Relaxed structures from a DFT study of these cases:
- a layer of atomic O on the Al-terminated Al3Ta(110) surface; 10.0 O atoms/nm²
- subsurface interstitial O under the Al-terminated Al3Ta(110) surface
- inward diffusion of O at the Al-terminated Al3Ta(110) surface
- outward diffusion of O at the Al-terminated Al3Ta(110) surface
- the transition state for diffusion of O into the Al-terminated Al3Ta(110) surface

They can include metastable forms, forms that only their symmetry keeps from distorting, and reference structures, such as a clean host or a free molecule. Many lattices were held, and may come from another functional. Learned potentials proposed many of the starting structures, and made any amorphous part.

A slab (42 Al, 7 O and 12 Ta atoms), relaxed in rev-vdW-DF2 with the first 18 atoms held:
61
Lattice="8.5481 0 0 -4.2741 8.1571 0 0 0 24.4" pbc="T T F"
Al 2.137 1.359 5.5
Al 6.411 1.359 5.5
Al -2.137 4.079 5.5
Al 2.137 4.079 5.5
Al -2.137 6.798 5.5
Al 2.137 6.798 5.5
Ta 0 0 6.859
Al 4.274 0 6.859
Al 0 2.719 6.859
Ta 4.274 2.719 6.859
Ta 0 5.438 6.859
Al 4.274 5.438 6.859
Al 2.137 1.359 8.219
Al 6.411 1.359 8.219
Al -2.137 4.079 8.219
Al 2.137 4.079 8.219
Al -2.137 6.798 8.219
Al 2.137 6.798 8.219
Al 0 0.002 9.586
Ta 0 2.72 9.606
Al 4.274 2.713 9.578
Al 0 5.441 9.584
Ta 4.274 5.437 9.598
Ta 0 8.154 9.597
Al 2.138 4.077 10.931
Al 6.41 4.077 10.932
Al 2.138 1.358 10.977
Al 6.41 1.358 10.977
Al -2.137 6.795 10.96
Al 2.137 6.795 10.96
Al 0.001 2.719 12.316
Ta 4.274 2.726 12.266
Ta 0 5.425 12.292
Al 4.274 5.439 12.302
Ta -4.274 8.156 12.294
Al 0 8.156 12.302
Al -2.137 4.084 13.626
Al 2.137 4.084 13.626
Al -2.156 6.796 13.706
Al 2.156 6.796 13.707
Al 2.125 1.376 13.781
Al 6.424 1.376 13.781
Ta 0 8.128 14.92
Ta 0 2.799 15.038
Al 4.275 2.75 15.028
Al 0 0.036 15.098
Ta 4.274 5.44 15.064
Al 0 5.499 15.112
Al -2.084 4.116 16.203
Al 2.084 4.117 16.203
Al -2.033 6.931 16.607
Al 2.036 6.931 16.607
O 4.275 1.754 16.714
O 2.908 5.447 16.943
O 5.642 5.447 16.942
Al 2.522 1.321 16.97
Al 6.028 1.32 16.973
O 1.469 2.692 16.977
O 7.08 2.692 16.979
O -2.096 8.085 17.885
O 2.094 8.084 17.887

A slab (42 Al, 7 O and 12 Ta atoms), relaxed in rev-vdW-DF2 with the first 18 atoms held:
61
Lattice="8.5481 0 0 -4.2741 8.1571 0 0 0 24.4" pbc="T T F"
Al 2.137 1.359 5.5
Al 6.411 1.359 5.5
Al -2.137 4.079 5.5
Al 2.137 4.079 5.5
Al -2.137 6.798 5.5
Al 2.137 6.798 5.5
Ta 0 0 6.859
Al 4.274 0 6.859
Al 0 2.719 6.859
Ta 4.274 2.719 6.859
Ta 0 5.438 6.859
Al 4.274 5.438 6.859
Al 2.137 1.359 8.219
Al 6.411 1.359 8.219
Al -2.137 4.079 8.219
Al 2.137 4.079 8.219
Al -2.137 6.798 8.219
Al 2.137 6.798 8.219
Al 0.001 0.001 9.58
Ta 0 2.723 9.599
Al 4.274 2.716 9.583
Al -0.002 5.44 9.586
Ta 4.277 5.437 9.603
Ta 0.001 8.155 9.604
Al 2.139 4.08 10.946
Al 2.139 6.796 10.937
Al 2.137 1.357 10.955
Al 6.408 1.362 10.968
Al -2.136 4.078 10.956
Al -2.134 6.801 10.964
Ta 0 0.003 12.28
Al 4.306 0 12.324
Al 0.016 2.723 12.295
Ta 4.271 2.718 12.293
Ta 0.014 5.439 12.308
Al 4.297 5.437 12.306
Al 2.168 6.795 13.645
Al 2.118 1.343 13.685
Al 6.423 1.375 13.737
Al -2.113 4.081 13.688
Al 2.166 4.075 13.677
Al -2.124 6.82 13.722
Ta 0.021 2.745 14.978
Ta 0.067 8.109 15.01
Al 0.109 0.034 15.084
Al 4.374 2.77 15.065
Al -0.013 5.447 15.105
Ta 4.362 5.443 15.055
O 3.606 1.615 16.205
Al 2.238 6.81 16.237
Al 2.125 4.106 16.288
Al -2.016 3.961 16.535
Al -1.959 6.887 16.597
Al 1.949 1.377 16.799
Al 6.751 1.407 16.769
O 5.642 5.439 16.828
O 5.698 0.013 16.938
O 1.201 2.9 17.131
O 2.882 5.44 17.087
O 6.309 2.748 17.742
O -2.472 8.103 17.705

A slab (42 Al, 7 O and 12 Ta atoms), relaxed in rev-vdW-DF2 with the first 18 atoms held:
61
Lattice="8.5481 0 0 -4.2741 8.1571 0 0 0 24.4" pbc="T T F"
Al 2.137 1.359 5.5
Al 6.411 1.359 5.5
Al -2.137 4.079 5.5
Al 2.137 4.079 5.5
Al -2.137 6.798 5.5
Al 2.137 6.798 5.5
Ta 0 0 6.859
Al 4.274 0 6.859
Al 0 2.719 6.859
Ta 4.274 2.719 6.859
Ta 0 5.438 6.859
Al 4.274 5.438 6.859
Al 2.137 1.359 8.219
Al 6.411 1.359 8.219
Al -2.137 4.079 8.219
Al 2.137 4.079 8.219
Al -2.137 6.798 8.219
Al 2.137 6.798 8.219
Al 8.543 0.003 9.581
Ta 0.002 2.719 9.609
Al 4.288 2.716 9.584
Al -0.009 5.437 9.592
Ta 4.274 5.439 9.6
Ta 0.004 8.155 9.587
Al 2.141 1.361 10.936
Al 2.135 4.077 10.938
Al -2.133 6.801 10.941
Al 2.138 6.792 10.949
Al 6.416 1.366 11.002
Al 6.409 4.079 10.965
Ta 0.003 0.001 12.294
Al 4.317 0.002 12.27
Al -0.011 2.718 12.319
Ta 4.282 2.726 12.288
Ta -0.006 5.428 12.324
Al 4.283 5.44 12.295
Al 2.153 1.358 13.632
Al 2.153 4.102 13.63
Al -2.161 6.798 13.627
Al -2.121 4.069 13.717
Al 2.113 6.826 13.688
Al 6.445 1.377 13.926
Ta -0.06 8.149 14.906
Ta 0.14 2.797 15.029
Ta 4.326 5.442 15.035
Al 0.168 0.048 15.074
Al 4.221 2.729 15.063
Al 0.017 5.468 15.188
Al 2.151 4.332 16.27
O -0.737 6.737 16.283
Al 2.354 6.878 16.37
Al 6.474 3.828 16.473
O 3.792 1.485 16.619
Al -2.421 6.849 16.841
Al 1.961 1.355 16.873
O 5.505 5.246 16.926
O 1.277 2.946 16.982
Al 5.471 1.238 17.309
O 6.223 2.682 17.738
O 1.712 7.822 17.663
O 1.661 0.022 17.903

A slab (42 Al, 7 O and 12 Ta atoms), relaxed in rev-vdW-DF2 with the first 18 atoms held:
61
Lattice="8.5481 0 0 -4.2741 8.1571 0 0 0 24.4" pbc="T T F"
Al 2.137 1.359 5.5
Al 6.411 1.359 5.5
Al -2.137 4.079 5.5
Al 2.137 4.079 5.5
Al -2.137 6.798 5.5
Al 2.137 6.798 5.5
Ta 0 0 6.859
Al 4.274 0 6.859
Al 0 2.719 6.859
Ta 4.274 2.719 6.859
Ta 0 5.438 6.859
Al 4.274 5.438 6.859
Al 2.137 1.359 8.219
Al 6.411 1.359 8.219
Al -2.137 4.079 8.219
Al 2.137 4.079 8.219
Al -2.137 6.798 8.219
Al 2.137 6.798 8.219
Al 0.007 -0.001 9.589
Ta 4.274 0 9.582
Ta 0.001 2.716 9.609
Al 4.279 2.72 9.577
Al -0.014 5.435 9.587
Ta 4.276 5.438 9.603
Al 2.135 4.08 10.935
Al 2.134 6.791 10.941
Al 2.136 1.365 10.964
Al 6.412 1.359 10.968
Al -2.13 4.072 10.972
Al -2.135 6.795 10.971
Al 4.252 0.001 12.251
Al -0.012 2.722 12.326
Ta 4.28 2.728 12.272
Ta -0.018 5.435 12.296
Al 4.317 5.436 12.303
Ta -4.266 8.149 12.309
Al 2.095 4.082 13.615
Al 2.123 6.803 13.64
Al 2.138 1.365 13.739
Al 6.448 1.362 13.758
Al -2.108 4.075 13.759
Al -2.135 6.816 13.771
Ta 4.319 0.054 14.843
Al 4.268 2.798 14.999
Ta 4.224 5.442 15.038
Al 0.006 0.001 15.121
Ta 0.061 2.72 15.05
Al -0.016 5.542 15.252
Al 2.103 4.254 16.23
Al 2.122 6.826 16.389
O 4.272 1.628 16.543
Al -2.175 4.227 16.494
Al 2.396 1.287 16.686
Al 6.099 1.248 16.838
O -1.048 5.615 16.759
O 1.452 2.746 16.88
Al -2.467 6.734 16.887
O 7.009 2.712 17.024
O 5.041 5.293 17.085
O 2.15 7.967 17.708
O 2.087 0.003 17.77

A slab (42 Al, 7 O and 12 Ta atoms), relaxed in rev-vdW-DF2 with the first 18 atoms held:
61
Lattice="8.5481 0 0 -4.2741 8.1571 0 0 0 24.4" pbc="T T F"
Al 2.137 1.359 5.5
Al 6.411 1.359 5.5
Al -2.137 4.079 5.5
Al 2.137 4.079 5.5
Al -2.137 6.798 5.5
Al 2.137 6.798 5.5
Ta 0 0 6.859
Al 4.274 0 6.859
Al 0 2.719 6.859
Ta 4.274 2.719 6.859
Ta 0 5.438 6.859
Al 4.274 5.438 6.859
Al 2.137 1.359 8.219
Al 6.411 1.359 8.219
Al -2.137 4.079 8.219
Al 2.137 4.079 8.219
Al -2.137 6.798 8.219
Al 2.137 6.798 8.219
Al 8.545 0.003 9.585
Ta 0 2.724 9.605
Al 4.286 2.715 9.579
Al -0.006 5.438 9.587
Ta 4.275 5.434 9.606
Ta 0.001 8.154 9.6
Al 2.137 1.355 10.942
Al 2.138 4.073 10.938
Al 2.144 6.792 10.935
Al 6.417 1.359 10.99
Al 6.407 4.077 10.962
Al -2.136 6.801 10.953
Al -0.021 2.71 12.312
Ta 4.28 2.707 12.286
Ta -0.005 5.436 12.307
Al 4.286 5.443 12.315
Al 0.052 8.154 12.3
Ta 4.275 8.151 12.274
Al 2.118 1.356 13.633
Al 2.143 4.094 13.629
Al 2.161 6.814 13.643
Al -2.124 4.081 13.722
Al -2.155 6.827 13.684
Al 6.513 1.367 13.854
Ta 0.112 2.839 15.008
Al 4.237 2.822 14.99
Ta 0.052 8.115 14.984
Al 0.046 5.473 15.114
Ta 4.307 5.478 15.051
Al 0.271 0.13 15.393
O 3.722 1.613 16.243
Al 2.136 4.303 16.273
Al 2.313 6.956 16.259
Al -1.98 6.815 16.405
Al 6.42 3.811 16.514
O 1.291 2.854 16.924
O 5.661 5.389 16.866
O 1.364 0.076 16.964
O 1.159 8.023 17.021
Al 2.276 1.496 17.468
O 6.069 2.624 17.704
Al 4.892 1.382 17.776
O 3.437 1.365 18.74

A slab (42 Al, 7 O and 12 Ta atoms), relaxed in rev-vdW-DF2 with the first 18 atoms held:
61
Lattice="8.5481 0 0 -4.2741 8.1571 0 0 0 24.4" pbc="T T F"
Al 2.137 1.359 5.5
Al 6.411 1.359 5.5
Al -2.137 4.079 5.5
Al 2.137 4.079 5.5
Al -2.137 6.798 5.5
Al 2.137 6.798 5.5
Ta 0 0 6.859
Al 4.274 0 6.859
Al 0 2.719 6.859
Ta 4.274 2.719 6.859
Ta 0 5.438 6.859
Al 4.274 5.438 6.859
Al 2.137 1.359 8.219
Al 6.411 1.359 8.219
Al -2.137 4.079 8.219
Al 2.137 4.079 8.219
Al -2.137 6.798 8.219
Al 2.137 6.798 8.219
Al 8.539 0 9.587
Ta 0.003 2.72 9.603
Al 4.282 2.718 9.569
Al -0.009 5.439 9.594
Ta 4.275 5.437 9.619
Ta 0.003 8.155 9.589
Al 2.136 1.362 10.928
Al 2.136 4.085 10.943
Al 6.416 1.36 10.99
Al -2.133 4.074 10.951
Al -2.138 6.8 10.954
Al 2.142 6.789 10.954
Ta 4.268 2.72 12.24
Ta 8.54 0.005 12.312
Al 0 2.723 12.315
Ta -0.012 5.429 12.333
Al 0.014 8.156 12.272
Al 4.329 5.44 12.355
Al 2.124 1.357 13.629
Al 2.144 4.137 13.649
Al -2.105 4.04 13.684
Al -2.147 6.824 13.681
Al 2.127 6.838 13.679
Al 6.452 1.373 13.847
Al 4.078 2.75 14.947
Ta -0.089 8.155 14.87
Ta 0.178 2.84 15.033
Al 0.053 0.145 15.145
Ta 4.328 5.588 15.129
Al -0.01 5.541 15.217
O 5.484 3.777 15.332
Al 2.134 4.427 16.315
Al 2.163 6.998 16.38
O 3.975 1.747 16.536
Al -1.945 4.092 16.729
Al -1.898 6.995 16.702
Al 2.139 1.428 16.774
O 5.611 5.599 16.925
O 1.331 2.961 16.959
Al 5.578 1.433 17.371
O 1.697 7.983 17.735
O 2.074 0.097 17.845
O 6.328 2.857 17.89

A slab (42 Al, 7 O and 12 Ta atoms), relaxed in rev-vdW-DF2 with the first 18 atoms held:
61
Lattice="8.5481 0 0 -4.2741 8.1571 0 0 0 24.4" pbc="T T F"
Al 2.137 1.359 5.5
Al 6.411 1.359 5.5
Al -2.137 4.079 5.5
Al 2.137 4.079 5.5
Al -2.137 6.798 5.5
Al 2.137 6.798 5.5
Ta 0 0 6.859
Al 4.274 0 6.859
Al 0 2.719 6.859
Ta 4.274 2.719 6.859
Ta 0 5.438 6.859
Al 4.274 5.438 6.859
Al 2.137 1.359 8.219
Al 6.411 1.359 8.219
Al -2.137 4.079 8.219
Al 2.137 4.079 8.219
Al -2.137 6.798 8.219
Al 2.137 6.798 8.219
Al 8.542 0.001 9.598
Ta -0.002 2.719 9.605
Al 4.276 2.716 9.582
Al 0.003 5.438 9.584
Ta 4.273 5.435 9.601
Ta 0.003 8.156 9.597
Al 2.137 1.362 10.94
Al 6.409 4.079 10.934
Al -2.136 6.797 10.947
Al 6.408 1.362 10.98
Al 2.131 4.074 10.952
Al 2.139 6.797 10.953
Ta 0.008 0.007 12.325
Al -0.035 2.718 12.319
Ta 4.272 2.737 12.29
Ta 0.008 5.42 12.294
Al 4.263 5.45 12.298
Al -0.005 8.155 12.3
Al 2.141 1.426 13.62
Al 6.414 4.07 13.641
Al -2.114 6.748 13.635
Al 2.113 4.089 13.684
Al 2.138 6.785 13.685
Al 6.438 1.323 13.778
Ta -0.083 8.133 14.924
Ta 4.271 5.443 15.007
Ta -0.081 2.805 15.056
Al 4.265 2.8 15.064
Al 0.042 5.521 15.201
Al 0.364 0.063 15.264
O 2.081 0.243 16.109
Al -2.151 4.246 16.247
Al 2.188 4.142 16.359
Al 2.385 6.795 16.409
O 4.423 1.601 16.545
Al 6.271 1.276 16.666
O -1.416 2.788 16.913
O -2.808 5.668 17.021
Al -1.597 6.947 17.126
Al 2.804 1.315 17.477
O 1.973 2.82 17.462
O 2.33 8.041 17.604
O -1.267 8.045 18.44

A slab (42 Al, 7 O and 12 Ta atoms), relaxed in rev-vdW-DF2 with the first 18 atoms held:
61
Lattice="8.5481 0 0 -4.2741 8.1571 0 0 0 24.4" pbc="T T F"
Al 2.137 1.359 5.5
Al 6.411 1.359 5.5
Al -2.137 4.079 5.5
Al 2.137 4.079 5.5
Al -2.137 6.798 5.5
Al 2.137 6.798 5.5
Ta 0 0 6.859
Al 4.274 0 6.859
Al 0 2.719 6.859
Ta 4.274 2.719 6.859
Ta 0 5.438 6.859
Al 4.274 5.438 6.859
Al 2.137 1.359 8.219
Al 6.411 1.359 8.219
Al -2.137 4.079 8.219
Al 2.137 4.079 8.219
Al -2.137 6.798 8.219
Al 2.137 6.798 8.219
Al 8.542 0.002 9.586
Ta -0.002 2.718 9.611
Al 4.278 2.715 9.584
Al 0 5.438 9.585
Ta 4.273 5.436 9.603
Ta 0.004 8.155 9.599
Al 2.137 1.36 10.927
Al 6.41 4.079 10.94
Al -2.134 6.795 10.938
Al 2.14 6.796 10.948
Al 6.406 1.366 10.994
Al 2.13 4.073 10.95
Ta 0.023 0.006 12.304
Al 4.255 0.005 12.3
Al -0.037 2.732 12.34
Ta 4.266 2.729 12.298
Ta 0.006 5.43 12.302
Al 4.269 5.44 12.3
Al 2.119 1.435 13.623
Al -2.123 4.075 13.648
Al -2.127 6.732 13.635
Al 2.133 4.116 13.656
Al 2.153 6.818 13.66
Al 6.463 1.366 13.827
Ta 4.248 0.012 14.897
Ta 4.314 5.496 15.042
Al 0.178 0.076 15.102
Al 4.336 2.838 15.054
Ta 0.021 2.9 15.082
Al 0.027 5.575 15.207
O 2.192 0.738 15.41
Al -2.09 4.158 16.256
Al 2.169 4.306 16.273
Al 2.264 6.889 16.388
O 4.266 1.708 16.625
Al -1.914 6.904 16.756
Al 6.054 1.266 16.883
O 7.022 2.701 17.019
O 1.503 2.836 17.001
O 5.603 5.496 16.994
Al 2.499 1.417 17.101
O 2.142 7.986 17.733
O -1.993 8.125 17.974

A slab (42 Al, 7 O and 12 Ta atoms), relaxed in rev-vdW-DF2 with the first 18 atoms held:
61
Lattice="8.5481 0 0 -4.2741 8.1571 0 0 0 24.4" pbc="T T F"
Al 2.137 1.359 5.5
Al 6.411 1.359 5.5
Al -2.137 4.079 5.5
Al 2.137 4.079 5.5
Al -2.137 6.798 5.5
Al 2.137 6.798 5.5
Ta 0 0 6.859
Al 4.274 0 6.859
Al 0 2.719 6.859
Ta 4.274 2.719 6.859
Ta 0 5.438 6.859
Al 4.274 5.438 6.859
Al 2.137 1.359 8.219
Al 6.411 1.359 8.219
Al -2.137 4.079 8.219
Al 2.137 4.079 8.219
Al -2.137 6.798 8.219
Al 2.137 6.798 8.219
Ta 4.267 0.016 9.605
Ta 0.024 2.719 9.598
Al 4.301 2.716 9.593
Ta 4.267 5.419 9.62
Al -0.023 5.452 9.584
Al 4.247 8.143 9.582
Al 2.079 1.323 10.923
Al 2.077 4.112 10.917
Al 6.455 1.347 10.981
Al -2.094 4.087 10.954
Al -2.129 6.795 10.964
Al 2.149 6.793 10.956
Al 4.321 0.002 12.281
Al -0.091 2.723 12.349
O 2.401 2.724 12.328
Ta 4.509 2.72 12.329
Al 4.316 5.437 12.316
Ta 0.027 5.452 12.315
Ta -4.259 8.141 12.308
Al -2.083 4.099 13.714
Al 2.083 4.152 13.716
Al -2.14 6.8 13.692
Al 2.144 6.837 13.684
Al 2.07 1.326 13.755
Al 6.468 1.395 13.93
Ta 4.196 0.008 14.87
Ta 4.299 5.428 15.041
Al 0.033 0.04 15.134
Ta 0.162 2.807 15.114
Al 4.287 2.758 15.1
Al 0.041 5.535 15.211
Al 6.48 3.943 16.421
Al 2.213 4.342 16.358
Al 2.174 6.919 16.418
O 3.973 1.611 16.632
Al -1.979 6.874 16.596
Al 2.152 1.318 16.766
O 5.612 5.425 16.831
O 1.361 2.872 16.939
Al 5.636 1.273 17.312
O 6.413 2.742 17.652
O 1.814 7.876 17.825
O -2.326 8.102 17.761

A slab (42 Al, 7 O and 12 Ta atoms), relaxed in rev-vdW-DF2 with the first 18 atoms held:
61
Lattice="8.5481 0 0 -4.2741 8.1571 0 0 0 24.4" pbc="T T F"
Al 2.137 1.359 5.5
Al 6.411 1.359 5.5
Al -2.137 4.079 5.5
Al 2.137 4.079 5.5
Al -2.137 6.798 5.5
Al 2.137 6.798 5.5
Ta 0 0 6.859
Al 4.274 0 6.859
Al 0 2.719 6.859
Ta 4.274 2.719 6.859
Ta 0 5.438 6.859
Al 4.274 5.438 6.859
Al 2.137 1.359 8.219
Al 6.411 1.359 8.219
Al -2.137 4.079 8.219
Al 2.137 4.079 8.219
Al -2.137 6.798 8.219
Al 2.137 6.798 8.219
Ta 4.29 0.002 9.614
Al 8.529 0.005 9.584
Ta 0.006 2.718 9.6
Al 4.234 2.729 9.596
Al 0.003 5.431 9.601
Ta 4.278 5.442 9.613
Al 6.378 1.381 10.865
Al -2.12 6.782 10.942
Al 2.108 1.352 10.96
Al 2.118 4.07 10.974
Al 6.402 4.076 10.973
Al 2.133 6.764 10.954
Ta 4.225 2.734 12.318
Ta -0.018 5.415 12.346
Al 4.284 5.4 12.331
Al -0.013 8.146 12.294
Ta 4.297 8.053 12.267
Al -0.059 2.707 12.398
O 7.097 1.432 12.554
Al 2.11 1.403 13.687
Al 2.139 4.136 13.694
Al -2.145 6.825 13.706
Al 2.122 6.813 13.698
Al -2.13 4.132 13.753
Al 6.466 1.454 14.294
Ta 4.237 0.034 14.894
Al 0.157 0.11 15.131
Al 4.233 2.818 15.094
Ta 4.318 5.514 15.084
Ta 0.192 2.901 15.216
Al 0.038 5.574 15.233
Al 2.221 4.42 16.378
Al 2.225 7.015 16.411
Al 6.457 3.98 16.476
O 3.871 1.642 16.606
Al -1.992 6.916 16.621
Al 2.072 1.392 16.857
O 5.593 5.472 16.877
O 1.365 2.981 17.053
Al 5.541 1.316 17.302
O 6.275 2.791 17.707
O 1.77 7.93 17.818
O -2.314 8.135 17.804

A slab (42 Al, 7 O and 12 Ta atoms), relaxed in rev-vdW-DF2 with the first 18 atoms held:
61
Lattice="8.5481 0 0 -4.2741 8.1571 0 0 0 24.4" pbc="T T F"
Al 2.137 1.359 5.5
Al 6.411 1.359 5.5
Al -2.137 4.079 5.5
Al 2.137 4.079 5.5
Al -2.137 6.798 5.5
Al 2.137 6.798 5.5
Ta 0 0 6.859
Al 4.274 0 6.859
Al 0 2.719 6.859
Ta 4.274 2.719 6.859
Ta 0 5.438 6.859
Al 4.274 5.438 6.859
Al 2.137 1.359 8.219
Al 6.411 1.359 8.219
Al -2.137 4.079 8.219
Al 2.137 4.079 8.219
Al -2.137 6.798 8.219
Al 2.137 6.798 8.219
Al 8.544 0 9.595
Ta -0.005 2.717 9.603
Al 4.289 2.713 9.557
Al 0.003 5.438 9.584
Ta 4.276 5.436 9.615
Ta 0.003 8.156 9.596
Al -2.131 4.069 10.948
Al 2.118 4.065 10.907
Al -2.109 6.824 10.942
Al 2.132 1.372 10.972
Al 6.417 1.354 10.989
Al 2.155 6.779 10.984
Ta 4.306 2.666 12.21
Ta -0.002 0.008 12.319
Al 4.286 0.003 12.299
Al 0.028 2.721 12.329
Ta 0.014 5.453 12.314
Al 4.445 5.49 12.296
O 3.688 4.306 13.515
Al -2.033 4.095 13.662
Al 1.889 4.205 13.735
Al -2.158 6.837 13.721
Al 2.096 6.919 13.729
Al 2.124 1.403 13.75
Al 6.407 1.438 13.835
Ta 4.213 0.071 14.923
Al 0.061 0.087 15.138
Ta 0.08 2.829 15.117
Al 4.25 2.82 15.13
Ta 4.265 5.541 15.194
Al 0.012 5.596 15.261
Al -2.078 4.116 16.258
Al 2.139 4.334 16.388
Al 2.144 6.89 16.498
Al -2.086 6.956 16.588
O 4.15 1.717 16.744
Al 2.354 1.378 16.924
O 5.537 5.463 16.927
Al 5.906 1.27 17.024
O 1.402 2.835 16.991
O 6.92 2.672 17.087
O 2.036 7.988 17.842
O -2.234 8.134 17.842

A slab (42 Al, 7 O and 12 Ta atoms), relaxed in rev-vdW-DF2 with the first 18 atoms held:
61
Lattice="8.5481 0 0 -4.2741 8.1571 0 0 0 24.4" pbc="T T F"
Al 2.137 1.359 5.5
Al 6.411 1.359 5.5
Al -2.137 4.079 5.5
Al 2.137 4.079 5.5
Al -2.137 6.798 5.5
Al 2.137 6.798 5.5
Ta 0 0 6.859
Al 4.274 0 6.859
Al 0 2.719 6.859
Ta 4.274 2.719 6.859
Ta 0 5.438 6.859
Al 4.274 5.438 6.859
Al 2.137 1.359 8.219
Al 6.411 1.359 8.219
Al -2.137 4.079 8.219
Al 2.137 4.079 8.219
Al -2.137 6.798 8.219
Al 2.137 6.798 8.219
Al 8.545 0.002 9.585
Ta 0.004 2.718 9.606
Al 4.286 2.717 9.585
Al -0.008 5.437 9.585
Ta 4.277 5.437 9.609
Ta -0.001 8.156 9.603
Al 2.147 1.363 10.945
Al 2.142 4.078 10.933
Al 2.134 6.789 10.928
Al 6.415 1.368 10.972
Al -2.133 4.071 10.964
Al -2.138 6.8 10.954
Ta 8.517 0.018 12.314
Al 0.028 2.732 12.314
Ta 4.294 2.72 12.306
Ta -0.011 5.419 12.303
Al 4.299 5.442 12.311
Al 0.058 8.155 12.302
Al 2.165 1.375 13.649
Al 2.152 4.121 13.634
Al 2.118 6.765 13.615
Al -2.12 4.078 13.725
Al -2.16 6.796 13.664
Al 6.505 1.409 13.793
Ta -0.069 8.152 14.911
Ta 0.18 2.886 15.048
Al 0.202 0.109 15.086
Al 4.202 2.881 15.054
Ta 4.286 5.547 15.058
Al 0.042 5.569 15.171
O 6.149 0.704 15.55
Al 2.18 4.434 16.3
Al -2.043 4.027 16.424
O 3.993 1.679 16.518
Al 2.284 7.062 16.467
Al -1.984 6.954 16.611
Al 2.163 1.403 16.751
O 1.372 2.956 16.916
O 5.629 5.492 16.858
Al 5.673 1.297 17.283
O 6.45 2.778 17.596
O 1.983 0.044 17.771
O 1.702 7.878 17.902

A slab (42 Al, 7 O and 12 Ta atoms), relaxed in rev-vdW-DF2 with the first 18 atoms held:
61
Lattice="8.5481 0 0 -4.2741 8.1571 0 0 0 24.4" pbc="T T F"
Al 2.137 1.359 5.5
Al 6.411 1.359 5.5
Al -2.137 4.079 5.5
Al 2.137 4.079 5.5
Al -2.137 6.798 5.5
Al 2.137 6.798 5.5
Ta 0 0 6.859
Al 4.274 0 6.859
Al 0 2.719 6.859
Ta 4.274 2.719 6.859
Ta 0 5.438 6.859
Al 4.274 5.438 6.859
Al 2.137 1.359 8.219
Al 6.411 1.359 8.219
Al -2.137 4.079 8.219
Al 2.137 4.079 8.219
Al -2.137 6.798 8.219
Al 2.137 6.798 8.219
Al 8.54 0.002 9.599
Ta -0.002 2.719 9.608
Al 4.279 2.715 9.581
Al 0.002 5.438 9.583
Ta 4.273 5.436 9.6
Ta 0.004 8.156 9.598
Al 2.138 1.362 10.935
Al 2.13 4.074 10.946
Al 6.41 4.078 10.938
Al -2.135 6.797 10.94
Al 6.41 1.363 10.993
Al 2.138 6.797 10.951
Ta 0.011 0.003 12.33
Al 4.277 0.003 12.306
Al -0.036 2.721 12.333
Ta 4.277 2.738 12.284
Ta 0.008 5.424 12.29
Al 4.261 5.445 12.297
Al 2.143 1.43 13.599
Al -2.129 4.065 13.65
Al -2.115 6.742 13.616
Al 2.118 4.096 13.664
Al 2.132 6.789 13.681
Al 6.451 1.339 13.83
Ta -0.094 8.14 14.929
Ta 4.273 5.443 15.013
Ta -0.011 2.821 15.081
Al 4.252 2.803 15.06
Al 0.323 0.059 15.223
Al 0.029 5.53 15.206
O 2.067 0.187 16.015
Al -2.147 4.219 16.246
Al 2.165 4.202 16.302
Al 2.367 6.839 16.397
O 4.309 1.637 16.581
Al 6.149 1.285 16.751
O 7.055 2.763 16.968
O -2.833 5.654 16.984
O 1.666 2.74 17.143
Al -1.632 6.942 17.116
Al 2.639 1.318 17.377
O 2.235 8.029 17.647
O -1.454 8.1 18.416

A slab (42 Al, 7 O and 12 Ta atoms), relaxed in rev-vdW-DF2 with the first 18 atoms held:
61
Lattice="8.5481 0 0 -4.2741 8.1571 0 0 0 24.4" pbc="T T F"
Al 2.137 1.359 5.5
Al 6.411 1.359 5.5
Al -2.137 4.079 5.5
Al 2.137 4.079 5.5
Al -2.137 6.798 5.5
Al 2.137 6.798 5.5
Ta 0 0 6.859
Al 4.274 0 6.859
Al 0 2.719 6.859
Ta 4.274 2.719 6.859
Ta 0 5.438 6.859
Al 4.274 5.438 6.859
Al 2.137 1.359 8.219
Al 6.411 1.359 8.219
Al -2.137 4.079 8.219
Al 2.137 4.079 8.219
Al -2.137 6.798 8.219
Al 2.137 6.798 8.219
Al 4.281 2.716 9.526
Al 0.007 0.002 9.593
Ta 0.012 2.72 9.621
Al -0.008 5.437 9.59
Ta 4.273 5.441 9.611
Ta 0.003 8.151 9.614
Al -2.127 4.092 10.928
Al 2.127 4.102 10.941
Al 2.153 6.791 10.95
Al 2.134 1.344 10.954
Al 6.428 1.347 10.964
Al -2.123 6.812 10.975
Ta 4.24 2.724 12.174
Ta -0.001 0.017 12.35
Ta 0.005 5.409 12.335
Al 4.35 5.45 12.337
Al 0.104 8.142 12.347
Al 0.028 2.711 12.356
O 5.734 2.635 13.618
Al 2.222 1.363 13.661
Al 2.221 4.086 13.662
Al 2.152 6.783 13.666
Al -2.107 6.853 13.727
Al -1.993 4.232 13.808
Al 6.637 1.21 14.288
Al 4.342 2.736 15.012
Ta 0.293 2.776 15.124
Ta 4.381 5.486 15.098
Ta 0.014 8.044 15.058
Al 0.316 0.057 15.193
Al 0.097 5.443 15.206
Al 2.283 4.304 16.335
Al 2.378 6.875 16.301
Al -1.986 3.884 16.519
O 3.813 1.671 16.582
Al -1.943 6.849 16.708
Al 2.068 1.332 16.919
O 5.67 5.373 16.9
O 1.356 2.93 17.036
Al 5.551 1.375 17.097
O 1.279 7.822 17.283
O 6.353 2.703 17.778
O -2.32 8.078 17.882
